Relaxed surfaces of Rb2TeS (Pnma)

Miller indices refer to the conventional cell with roughly a = 9.2 Å, b = 9.7 Å, c = 6.7 Å. A slab's termination, or an adsorbate's site, needn't be the most stable one. Unless it was free, the lattice is the bulk crystal's, which may come from another functional.

A (111) slab (24 Rb, 12 S and 12 Te atoms), relaxed in r2SCAN+rVV10:
48
Lattice="11.5663 0 0 -3.6854 10.6225 0 0 0 28.9401" pbc="T T F"
Rb 0.879 8.342 7.984
Te 6.822 0.56 8.29
Rb 9.579 3.02 8.289
Rb 6.916 6.586 8.91
S -1.388 6.168 9.129
Te -2.505 9.555 9.264
S 0.382 1.285 9.489
Rb 3.606 1.626 9.458
Rb 1.17 4.394 10.255
S 4.431 4.733 10.256
Te 3.54 7.084 10.289
S 2.354 10.14 10.37
Rb 5.708 10.112 10.679
Te 9.316 5.173 11.302
Rb 6.698 2.584 11.461
Rb -0.041 8.047 11.631
Rb 0.955 0.502 12.617
Rb 5.87 5.982 12.907
Te 3.323 3.284 12.96
Rb 3.181 9.11 13.478
S 6.451 9.106 13.882
Te 9.061 1.461 14.005
S 8.219 3.867 14.094
Rb -0.079 4.19 14.215
Rb 8.98 7.061 14.725
S 0.682 7.384 14.846
Te -0.16 9.79 14.935
S 2.45 2.145 15.058
Rb 5.721 2.141 15.462
Rb 3.032 5.269 16.033
Te 5.578 7.967 15.98
Rb 0.066 0.127 16.324
Rb 8.942 3.204 17.309
Rb 2.204 8.667 17.479
Te -0.415 6.078 17.638
Rb 3.193 1.139 18.261
S 6.547 1.111 18.57
Te 5.362 4.167 18.652
S 4.47 6.518 18.684
Rb 7.732 6.857 18.685
Rb 5.295 9.626 19.482
S -3.047 9.967 19.451
Te -0.16 1.696 19.676
S -1.277 5.084 19.811
Rb 1.985 4.666 20.03
Te 5.764 0.069 20.651
Rb -0.678 8.232 20.651
Rb 8.022 2.909 20.957

A (100) slab (16 Rb, 8 S and 8 Te atoms), relaxed in r2SCAN+rVV10:
32
Lattice="6.5289 0 0 0 9.5474 0 0 0 32.0095" pbc="T T F"
Rb 1.956 5.129 7.762
Rb 1.956 9.192 7.762
Te 5.41 7.161 7.878
S 3.493 2.387 8.145
S 0.284 7.161 9.902
Te 1.951 2.387 10.113
Rb 5.137 0.484 10.224
Rb 5.137 4.29 10.224
Rb 1.5 5.222 12.457
Rb 1.5 9.099 12.457
Te 4.673 7.161 12.614
S 6.361 2.387 12.771
S 3.157 7.161 14.606
Te 1.366 2.387 14.77
Rb 4.731 0.492 14.915
Rb 4.731 4.282 14.915
Rb 1.798 5.265 17.094
Rb 1.798 9.056 17.094
Te 5.163 7.161 17.24
S 3.372 2.387 17.403
S 0.168 7.161 19.238
Te 1.856 2.387 19.396
Rb 5.029 0.449 19.552
Rb 5.029 4.325 19.552
Rb 1.392 5.258 21.785
Rb 1.392 9.063 21.785
Te 4.578 7.161 21.896
S 6.245 2.387 22.108
S 3.036 7.161 23.864
Te 1.119 2.387 24.132
Rb 4.573 0.355 24.247
Rb 4.573 4.418 24.247

A (101) slab (16 Rb, 8 S and 8 Te atoms), relaxed in r2SCAN+rVV10:
32
Lattice="9.5474 0 0 0 11.2436 0 0 0 27.472" pbc="T T F"
Te 2.387 9.436 8.159
Rb 5.047 7.402 9.254
Rb 9.275 7.402 9.254
Rb 0.442 0.264 10.331
Rb 4.331 0.264 10.331
S 2.387 8.79 10.542
S 2.387 2.944 10.594
Te 2.387 5.439 10.608
S 7.161 6.491 11.612
Te 7.161 9.631 11.654
S 7.161 0.978 11.779
Rb 5.306 3.729 11.792
Rb 9.016 3.729 11.792
Rb 0.447 7.62 13.065
Rb 4.327 7.62 13.065
Te 2.387 2.03 13.228
Te 7.161 5.682 14.244
Rb 5.22 0.092 14.407
Rb 9.101 0.092 14.407
Rb 0.532 3.983 15.68
Rb 4.242 3.983 15.68
S 2.387 6.734 15.693
Te 2.387 9.325 15.818
S 2.387 1.221 15.86
Te 7.161 2.273 16.864
S 7.161 4.768 16.878
S 7.161 10.166 16.93
Rb 5.216 7.448 17.141
Rb 9.105 7.448 17.141
Rb 0.273 0.31 18.218
Rb 4.501 0.31 18.218
Te 7.161 9.52 19.313

A (011) slab (16 Rb, 8 S and 8 Te atoms), relaxed in r2SCAN+rVV10:
32
Lattice="9.1539 0 0 0 11.5663 0 0 0 24.7493" pbc="T T F"
Rb 3.384 4.885 7.957
Rb 1.192 10.668 7.957
Rb 8.134 4.677 8.193
Rb 5.596 10.46 8.193
S 1.277 2.339 8.265
S 3.299 8.123 8.265
Te 3.337 1.507 9.479
Te 1.24 7.29 9.479
Te 7.954 1.21 9.776
Te 5.777 6.993 9.776
S 5.905 0.326 11.072
S 7.826 6.109 11.072
Rb 1.078 3.766 11.245
Rb 3.499 9.549 11.245
Rb 5.673 3.6 11.444
Rb 8.058 9.383 11.444
Rb 3.481 1.106 13.305
Rb 1.096 6.889 13.305
Rb 8.076 0.94 13.505
Rb 5.655 6.723 13.505
S 3.249 4.38 13.678
S 1.328 10.163 13.678
Te 1.2 3.496 14.974
Te 3.377 9.279 14.974
Te 5.817 3.199 15.27
Te 7.914 8.982 15.27
S 7.876 2.366 16.484
S 5.854 8.149 16.484
Rb 1.019 0.029 16.557
Rb 3.558 5.812 16.557
Rb 7.961 5.604 16.793
Rb 5.769 11.387 16.793

A (221) slab (32 Rb, 16 S and 16 Te atoms), relaxed in r2SCAN+rVV10 with the first 17 atoms held:
64
Lattice="13.2267 0 0 -6.8916 14.6344 0 0 0 28.5326" pbc="T T F"
S -4.835 14.507 12.313
S 10.057 0.41 13.662
S 5.224 4.161 13.846
Rb 2.212 2.683 14.127
Rb -2.88 6.312 14.069
Rb 5.379 9.784 14.236
Rb 0.287 13.413 14.178
Te -3.404 13.828 14.329
Te 11.794 2.904 14.43
Te 6.655 6.187 14.493
Te 1.735 9.897 14.595
Rb -1.957 10.313 14.745
Rb 6.178 13.942 14.687
Rb 3.01 6.408 14.796
Rb 8.102 2.779 14.855
S -0.002 4.93 15.078
S 8.392 8.681 15.261
S 11.85 0.98 8.101
Rb 3.686 3.276 8.144
Rb 1.979 14.275 8.298
Te 5.301 0.024 8.423
Rb -0.879 6.716 8.373
Te 0.048 2.977 8.505
Te 8.735 6.763 8.711
Rb 9.735 3.33 8.773
Rb -5.433 14.259 8.84
Rb 5.118 7.51 8.924
S 6.681 1.94 9.103
S 2.211 5.944 9.269
S 10.026 6.094 10.691
S 5.14 9.972 10.933
Rb -2.767 12.166 11.091
Rb 7.154 4.53 11.247
Rb 12.267 0.968 11.347
Te 3.53 5.136 11.289
Rb 2.201 8.533 11.273
Te -1.386 8.765 11.493
Te 6.623 11.959 11.502
Te 8.599 1.039 11.695
Rb -0.08 5.062 11.667
Rb 4.867 1.512 11.786
Rb 8.105 8.65 11.753
Rb 3.032 12.212 11.96
S 0.007 10.76 12.123
S 3.123 9.156 16.618
S -1.575 12.913 16.802
Rb 0.408 7.469 17.139
Rb 10.441 0.508 17.183
Rb 5.354 3.896 17.171
Te -3.487 8.077 17.23
Rb -4.57 11.546 17.17
Te 6.714 0.313 17.418
Te 5.082 11.84 17.458
Rb 3.112 0.568 17.643
Rb -2.092 4.546 17.637
Te 1.798 3.998 17.671
Rb 6.087 8.269 17.682
Rb 1.427 11.695 17.79
S 6.499 13.844 17.975
S 8.358 2.899 18.178
S 3.219 3.167 19.587
Rb 0.224 1.766 20.04
Te 9.721 2.491 20.18
Rb 6.191 2.11 20.519

A (310) slab (32 Rb, 16 S and 16 Te atoms), relaxed in r2SCAN+rVV10:
64
Lattice="6.5289 0 0 0 30.0695 0 0 0 29.5551" pbc="T T F"
Te 4.27 28.339 7.9
Rb 1.102 26.643 8.329
Rb 4.754 1.543 9.171
Te 5.531 8.662 9.36
S 6.332 23.767 9.391
Rb 2.165 6.991 9.833
Rb 1.401 21.063 9.834
S 3.087 28.93 9.967
Rb 5.01 11.885 10.7
Te 4.377 18.982 10.7
S 3.381 4.028 10.834
Rb 4.6 26.141 10.831
Rb 1.24 17.146 11.294
Te 1.307 24.322 11.299
S 0.196 9.252 11.423
Rb 1.779 1.269 11.695
Rb 4.676 22.527 11.956
Rb 5.149 6.465 12.306
Te 5.081 29.602 12.278
S 6.391 14.454 12.449
S 2.997 19.653 12.624
Te 1.887 4.671 12.767
Rb 1.704 27.694 12.766
Rb 1.421 11.667 13.235
Rb 5.016 2.935 13.606
Te 4.658 9.961 13.774
Rb 4.681 16.984 13.813
S 3.412 25.085 13.846
S 0.099 0.128 14.246
Rb 1.541 8.041 14.255
Te 1.375 15.137 14.336
Rb 1.749 22.308 14.365
Rb 4.78 13.335 15.19
Te 5.154 20.506 15.219
S 6.43 5.445 15.309
Rb 4.988 27.602 15.301
S 3.117 10.558 15.709
Rb 1.848 18.659 15.742
Te 1.871 25.682 15.781
Rb 1.513 2.639 15.949
Rb 5.107 23.976 16.321
Te 4.642 0.902 16.788
Rb 4.825 7.949 16.79
S 3.532 15.99 16.931
S 0.138 21.189 17.106
Rb 1.38 29.178 17.249
Te 1.448 6.041 17.277
Rb 1.853 13.116 17.599
Rb 4.75 4.304 17.86
S 6.333 26.391 18.132
Te 5.222 11.32 18.257
Rb 5.289 18.497 18.261
S 3.148 1.545 18.721
Rb 1.929 9.502 18.724
Te 2.152 16.661 18.855
Rb 1.519 23.757 18.856
S 3.442 6.713 19.588
Rb 5.127 14.58 19.721
Rb 4.364 28.652 19.722
S 0.197 11.876 20.164
Te 0.998 26.981 20.195
Rb 1.775 4.031 20.384
Rb 5.427 9 21.227
Te 2.259 7.304 21.655

A (210) slab (24 Rb, 12 S and 12 Te atoms), relaxed in r2SCAN+rVV10:
48
Lattice="6.5289 0 0 0 21.1756 0 0 0 28.139" pbc="T T F"
Te 5.512 9.02 7.912
Te 4.281 19.608 7.912
Rb 2.15 7.434 8.595
Rb 1.114 18.022 8.595
Rb 4.739 1.881 8.696
Rb 5.054 12.468 8.696
S 0.171 9.905 9.868
S 3.093 20.492 9.868
S 3.383 4.607 9.993
S 6.411 15.195 9.993
Rb 5.15 7.248 11.113
Rb 4.643 17.835 11.113
Rb 1.797 1.988 11.237
Rb 1.467 12.576 11.237
Te 1.897 5.526 11.814
Te 1.368 16.114 11.814
Te 5.093 0.346 12.06
Te 4.701 10.934 12.06
Rb 1.565 9.115 12.806
Rb 1.699 19.702 12.806
Rb 5.029 3.929 12.884
Rb 4.765 14.517 12.884
S 0.099 1.229 13.913
S 3.166 11.816 13.913
S 6.43 6.685 14.226
S 3.363 17.273 14.226
Rb 1.5 3.985 15.255
Rb 4.83 9.387 15.333
Rb 1.764 14.573 15.255
Rb 4.964 19.975 15.333
Te 1.436 7.568 16.079
Te 1.828 18.156 16.079
Te 4.632 2.388 16.325
Te 5.161 12.976 16.325
Rb 4.732 5.926 16.902
Rb 5.062 16.514 16.902
Rb 1.379 0.666 17.026
Rb 1.886 11.254 17.026
S 3.146 3.307 18.146
S 0.118 13.895 18.146
S 3.436 8.597 18.271
S 6.357 19.185 18.271
Rb 1.79 6.033 19.443
Rb 1.475 16.621 19.443
Rb 4.379 0.48 19.544
Rb 5.415 11.068 19.544
Te 2.248 9.482 20.227
Te 1.017 20.069 20.227

A (110) slab (16 Rb, 8 S and 8 Te atoms), relaxed in r2SCAN+rVV10:
32
Lattice="6.5289 0 0 0 13.2267 0 0 0 28.0909" pbc="T T F"
Rb 4.815 9.045 7.928
Te 4.572 5.445 8.279
S 3.421 11.929 8.421
Rb 5.032 1.501 8.5
Rb 1.43 4.089 9.494
Te 1.876 0.191 9.737
S 3.252 6.866 9.788
Rb 1.84 9.864 10.325
Rb 5.017 12.254 11.31
S 6.368 2.08 11.644
Te 5.154 8.582 11.607
Rb 4.715 4.882 11.938
Rb 1.774 7.14 12.864
Te 1.371 3.468 13.098
S 0.113 10.02 13.105
Rb 1.484 13.083 13.477
Rb 4.749 2.198 14.614
S 3.377 5.261 14.986
Te 4.635 11.813 14.993
Rb 5.039 8.142 15.226
Rb 1.45 10.399 16.152
S 3.104 13.201 16.447
Te 1.89 6.7 16.484
Rb 1.753 3.028 16.781
Rb 5.105 5.417 17.766
S 6.516 8.416 18.302
Te 5.14 1.864 18.354
Rb 4.694 11.192 18.597
Rb 1.767 0.553 19.591
S 0.156 3.352 19.67
Te 1.307 9.837 19.812
Rb 1.551 6.237 20.163

A (010) slab (16 Rb, 8 S and 8 Te atoms), relaxed in r2SCAN+rVV10:
32
Lattice="6.5289 0 0 0 9.1539 0 0 0 33.9937" pbc="T T F"
Rb 4.346 3.215 8.138
Rb 5.447 7.792 8.138
Te 1.192 3.326 9.721
Te 2.072 7.903 9.721
S 6.273 1.289 9.811
S 3.52 5.866 9.811
Rb 4.731 3.483 11.779
Rb 5.063 8.06 11.779
Rb 1.501 1.086 12.632
Rb 1.763 5.663 12.632
Te 4.687 1.23 14.617
S 3.156 3.263 14.611
Te 5.107 5.807 14.617
S 0.109 7.84 14.611
Rb 1.489 1.092 16.491
Rb 1.776 5.669 16.491
Rb 4.753 3.485 17.503
Rb 5.04 8.062 17.503
S 6.42 1.314 19.383
Te 1.422 3.347 19.376
S 3.373 5.891 19.383
Te 1.842 7.924 19.376
Rb 4.765 3.491 21.362
Rb 5.028 8.068 21.362
Rb 1.466 1.093 22.215
Rb 1.798 5.67 22.215
S 3.009 3.288 24.182
S 0.256 7.864 24.182
Te 4.457 1.251 24.272
Te 5.337 5.828 24.272
Rb 1.081 1.362 25.855
Rb 2.183 5.939 25.855

A (320) slab (40 Rb, 20 S and 20 Te atoms), relaxed in r2SCAN+rVV10:
80
Lattice="6.5289 0 0 0 33.9934 0 0 0 30.5498" pbc="T T F"
Te 5.508 1.127 7.966
Rb 5.087 4.663 8.324
Rb 2.147 33.654 8.825
Te 4.244 24.675 9.177
S 6.432 7.42 9.344
Rb 4.709 28.183 9.58
S 0.17 2.227 9.808
Rb 4.808 10.138 9.927
Rb 1.076 23.174 10.024
Te 5.262 14.077 10.42
S 3.35 31.021 10.567
Rb 1.521 5.05 10.831
Rb 4.974 17.653 10.754
Te 1.444 8.645 10.911
S 3.052 25.771 11.022
Rb 1.87 12.499 11.382
Rb 5.132 33.766 11.354
S 6.367 20.518 11.726
Te 4.733 3.503 11.852
Rb 1.754 28.577 12.091
Rb 4.833 7.175 12.228
S 0.044 15.204 12.167
Te 1.867 32.147 12.264
Rb 4.604 23.288 12.557
Rb 1.554 1.83 12.822
S 3.484 10.129 13.114
Te 5.05 27.054 13.097
Rb 1.392 18.051 13.264
Te 1.325 21.642 13.427
Rb 4.988 30.7 13.516
S 3.213 4.63 13.587
Rb 5.118 12.836 13.921
Rb 1.646 25.329 14.025
Te 4.626 16.563 14.276
Rb 1.843 7.588 14.51
S 6.388 33.58 14.535
Rb 4.72 20.213 14.686
Te 1.942 11.223 14.801
S 0.055 28.144 14.839
Rb 1.518 14.872 15.241
Rb 4.783 2.383 15.309
Te 5.206 6.032 15.749
S 3.32 23.104 15.711
Rb 1.456 31.035 15.864
Rb 5.108 9.667 16.04
S 3.124 17.668 16.015
Te 1.362 0.692 16.274
Rb 4.91 25.919 16.525
Rb 1.854 4.419 16.629
S 6.477 12.624 16.962
Rb 1.724 20.549 17.034
Te 4.589 29.606 17.123
Rb 4.656 33.197 17.286
S 0.22 7.126 17.435
Te 1.786 24.194 17.453
Rb 4.818 15.425 17.728
Rb 1.34 27.961 17.993
Rb 1.569 10.08 18.322
Te 5.132 19.101 18.285
S 3.308 2.05 18.383
Rb 5.019 22.672 18.459
Te 1.469 13.752 18.698
S 3.102 30.73 18.823
Rb 5.135 4.756 19.168
Rb 1.868 17.482 19.196
S 6.316 25.477 19.528
Te 4.708 8.61 19.639
Rb 4.786 12.205 19.719
Rb 1.71 33.595 19.796
S 0.085 20.227 19.983
Te 1.997 3.178 20.13
Rb 4.34 28.075 20.526
Rb 1.543 7.116 20.623
S 3.435 15.027 20.742
Rb 1.444 23.066 20.97
S 3.167 9.835 21.206
Te 0.979 26.573 21.373
Rb 5.411 17.595 21.724
Rb 1.822 12.592 22.225
Te 2.243 16.127 22.584

A (311) slab (32 Rb, 16 S and 16 Te atoms), relaxed in r2SCAN+rVV10 with the first 24 atoms held:
64
Lattice="11.5663 0 0 0.5102 18.5793 0 0 0 26.8994" pbc="T T F"
S 0.346 7.71 11.277
Rb 4.635 4.08 11.74
Te 11.385 18.026 11.785
Rb 5.854 13.687 11.919
Rb 6.733 9.942 12.325
Rb 7.441 0.969 12.505
Te 1.201 5.603 12.459
S 6.129 6.723 13.02
Rb 8.968 15.54 12.968
S 0.674 15.919 12.968
Rb 9.402 6.917 13.346
Te 3.299 11.342 13.26
Rb 10.555 2.823 13.554
Te 5.602 16.976 13.639
S 2.262 3.017 13.879
S 8.227 12.4 13.932
Rb 11.5 12.778 13.931
Te 7.19 4.136 14.44
Rb 0.95 8.77 14.395
Rb 2.168 18.377 14.575
Rb 3.048 14.631 14.98
Te 9.082 10.293 15.114
Rb 3.756 5.659 15.16
S 8.045 2.029 15.623
Te 10.219 2.054 7.951
Rb 6.936 12.463 8.193
Rb 7.007 3.579 8.479
S 10.135 12.101 8.572
S 3.926 3.211 8.756
Te 3.623 13.309 9.089
Rb 8.505 18.093 9.084
Rb 9.553 9.078 9.493
Rb 10.755 5.146 9.598
Te 4.797 1.128 9.787
Rb 11.713 14.693 9.828
S 4.494 11.253 10.129
Rb 1.215 10.923 10.218
Rb 1.405 2.083 10.289
S 9.613 2.163 10.336
Te 6.98 6.703 10.702
Rb 3.373 16.789 10.81
Te 9.304 12.27 10.96
Rb 3.612 8.046 11.115
S 6.539 16.827 11.322
S 2.363 11.491 15.577
Rb 4.779 1.693 15.784
Te 11.164 16.049 15.939
Rb 5.528 11.53 16.089
Te 1.411 3.036 16.197
S 10.344 7.576 16.563
Rb 6.986 7.656 16.611
Rb 7.686 17.396 16.682
S 4.407 17.065 16.77
Te 3.594 8.611 17.112
Rb 8.755 13.625 17.072
Rb 9.203 4.593 17.301
Rb 10.404 0.661 17.407
Rb 0.396 10.226 17.816
Te 5.278 15.01 17.81
S 4.466 6.528 18.144
S 10.333 16.217 18.327
Rb 1.385 6.16 18.42
Rb 1.966 15.855 18.707
Te 9.739 7.685 18.949

A (211) slab (24 Rb, 12 S and 12 Te atoms), relaxed in r2SCAN+rVV10 with the first 22 atoms held:
48
Lattice="11.5663 0 0 4.1955 14.1411 0 0 0 27.7954" pbc="T T F"
Rb 12.653 8.753 11.94
S 4.36 9.126 12.01
Rb 4.635 1.836 12.07
Rb 11.637 12.778 12.237
S 11.912 5.488 12.297
Rb 3.619 5.86 12.367
Te 9.287 10.038 12.868
Te 1.201 3.196 13.062
Rb 10.555 0.26 13.616
Rb 6.733 7.483 13.745
S 6.129 4.191 13.824
S 2.262 0.389 13.971
Rb 5.854 11.238 14.05
Rb 9.402 4.32 14.18
Te 7.19 1.384 14.733
Te 3.299 8.683 14.927
Rb 8.968 12.861 15.429
S 12.241 13.233 15.499
Rb 12.516 5.943 15.558
Rb 3.756 2.745 15.726
S 8.227 9.596 15.785
Rb 11.5 9.968 15.855
Te 9.786 0.813 7.694
Rb 12.159 11.997 8.576
Rb 5.34 13.45 8.798
Rb 6.731 2.03 8.89
S 3.538 1.434 9.06
Te 8.803 13.384 9.596
Rb 11.997 2.85 9.738
S 9.706 0.253 10.103
Rb 6.923 10.344 10.246
S 10.154 10.212 10.469
Rb 9.558 6.995 10.79
Te 3.494 11.332 11.152
Te 6.889 4.637 11.528
Te 5.698 14.085 16.267
Te 9.092 7.389 16.643
Rb 14.595 11.726 17.006
S 13.999 8.51 17.327
Rb 5.664 8.377 17.55
S 10.251 4.327 17.693
Rb 7.96 1.73 18.057
Te 3.783 5.337 18.199
S 4.853 3.146 18.735
Rb 1.66 2.55 18.906
Rb 7.247 5.272 18.998
Rb 11.994 6.724 19.22
Te 10.172 3.767 20.101
